Relaxed crystal structures

KPO2NH (R-3), relaxed in r2SCAN:
{"group": "R-3", "cell": {"a": 12.641, "c": 10.174}, "sites": [["K", "18f", 0.0376, 0.2636, 0.0902], ["P", "18f", 0.0229, 0.1472, 0.6976], ["O", "18f", 0.029, 0.1749, 0.8411], ["O", "18f", 0.0392, 0.2437, 0.6], ["N", "18f", 0.0211, 0.1332, 0.3379], ["H", "18f", 0.0284, 0.1696, 0.43]]}

NaPO2NH (R-3), relaxed in r2SCAN:
{"group": "R-3", "cell": {"a": 11.986, "c": 9.751}, "sites": [["Na", "18f", 0.0431, 0.2448, 0.0767], ["P", "18f", 0.0373, 0.1578, 0.7067], ["O", "18f", 0.0431, 0.1751, 0.8586], ["O", "18f", 0.065, 0.2685, 0.6134], ["N", "18f", 0.0347, 0.1449, 0.3341], ["H", "18f", 0.0461, 0.1879, 0.4278]]}

NaAsO2NH (R-3), relaxed in r2SCAN:
{"group": "R-3", "cell": {"a": 12.493, "c": 10.111}, "sites": [["Na", "18f", 0.0445, 0.2376, 0.0745], ["As", "18f", 0.0419, 0.1635, 0.7026], ["O", "18f", 0.0492, 0.1781, 0.8646], ["O", "18f", 0.0743, 0.2817, 0.6039], ["N", "18f", 0.0401, 0.1544, 0.3372], ["H", "18f", 0.0519, 0.1956, 0.4282]]}

RbPO2NH (R-3), relaxed in r2SCAN:
{"group": "R-3", "cell": {"a": 13.037, "c": 10.491}, "sites": [["Rb", "18f", 0.0364, 0.2657, 0.0903], ["P", "18f", 0.0211, 0.1427, 0.693], ["O", "18f", 0.0267, 0.1715, 0.8318], ["O", "18f", 0.0362, 0.2352, 0.5972], ["N", "18f", 0.0194, 0.1288, 0.3407], ["H", "18f", 0.0259, 0.1631, 0.4304]]}

KAsO2NH (R-3), relaxed in r2SCAN:
{"group": "R-3", "cell": {"a": 13.135, "c": 10.418}, "sites": [["K", "18f", 0.037, 0.2612, 0.089], ["As", "18f", 0.0257, 0.1527, 0.6958], ["O", "18f", 0.0343, 0.1834, 0.8499], ["O", "18f", 0.0452, 0.2552, 0.5896], ["N", "18f", 0.0244, 0.1422, 0.3389], ["H", "18f", 0.032, 0.1769, 0.4297]]}

CsPO2NH (R-3), relaxed in r2SCAN:
{"group": "R-3", "cell": {"a": 13.563, "c": 10.887}, "sites": [["Cs", "18f", 0.035, 0.2673, 0.0916], ["P", "18f", 0.0198, 0.1373, 0.6873], ["O", "18f", 0.0249, 0.166, 0.8208], ["O", "18f", 0.0339, 0.2255, 0.5942], ["N", "18f", 0.0182, 0.1236, 0.3447], ["H", "18f", 0.024, 0.156, 0.4314]]}
